Relaxed surfaces of GaSb2In2Te2Cs (I-4m2)

Miller indices refer to the conventional cell with roughly a = 4.5 Å, c = 28.1 Å. A slab's termination, or an adsorbate's site, needn't be the most stable one. Unless it was free, the lattice is the bulk crystal's, which may come from another functional.

A (001) slab (2 Cs, 2 Ga, 4 In, 4 Sb and 4 Te atoms), relaxed in r2SCAN+rVV10:
16
Lattice="6.3124 0 0 0 6.3124 0 0 0 30.6675" pbc="T T F"
Cs 1.578 1.578 8.615
Te 4.734 1.578 10.45
Te 1.578 4.734 10.467
In 3.199 3.188 12.171
In 6.269 6.281 12.171
Sb 1.578 1.578 13.816
Sb 4.734 4.734 13.906
Ga 3.115 0 15.334
Ga 0.042 3.156 15.334
Sb 4.734 1.578 16.762
Sb 1.578 4.734 16.852
In 6.269 0.032 18.496
In 3.199 3.125 18.496
Te 1.578 1.578 20.201
Te 4.734 4.734 20.218
Cs 1.578 4.734 22.052

A (001) slab (1 Cs, 1 Ga, 2 In, 2 Sb and 2 Te atoms), relaxed in r2SCAN+rVV10 with the first 3 atoms held:
8
Lattice="4.4636 0 0 0 4.4636 0 0 0 28.4041" pbc="T T F"
In 0 0 12.171
Sb 0 2.232 13.86
Ga 2.232 2.232 15.334
Cs 0 2.232 8.466
Te 2.232 0 10.356
Sb 2.232 0 16.777
In 0 0 18.537
Te 0 2.232 20.169

A (1 1 10) slab (5 Cs, 5 Ga, 10 In, 10 Sb and 10 Te atoms), relaxed in r2SCAN+rVV10:
40
Lattice="6.3124 0 0 0 21.2879 0 0 0 25.7341" pbc="T T F"
Te 1.326 7.647 8.066
Sb 1.674 16.392 8.341
Sb 1.217 12.276 8.354
Cs 1.595 3.75 8.587
In 2.588 9.945 8.906
Te 2.034 21.159 8.973
Ga 2.804 14.21 9.214
In 2.987 18.67 9.288
Te 4.686 5.116 10.188
In 6.22 7.435 10.461
Sb 4.683 9.778 10.738
Ga 0.027 11.894 10.735
Cs 5.053 1.187 10.76
In 0.259 16.32 10.818
Sb 4.837 14.074 10.866
Te 5.076 18.675 11.137
Te 1.7 2.812 12.474
In 3.215 5.142 12.575
Sb 1.539 7.417 12.779
Ga 3.085 9.589 12.867
Cs 1.89 20.233 12.867
Sb 1.539 11.761 12.955
In 3.215 14.037 13.159
Te 1.7 16.367 13.26
Te 5.076 0.503 14.597
In 0.259 2.858 14.916
Sb 4.837 5.104 14.868
Ga 0.027 7.284 14.999
Sb 4.683 9.401 14.996
Cs 5.053 17.991 14.974
In 6.22 11.743 15.273
Te 4.686 14.063 15.546
In 2.987 0.508 16.446
Ga 2.804 4.969 16.52
In 2.588 9.233 16.828
Te 2.034 19.307 16.761
Cs 1.595 15.428 17.147
Sb 1.674 2.786 17.394
Sb 1.217 6.903 17.38
Te 1.326 11.531 17.668
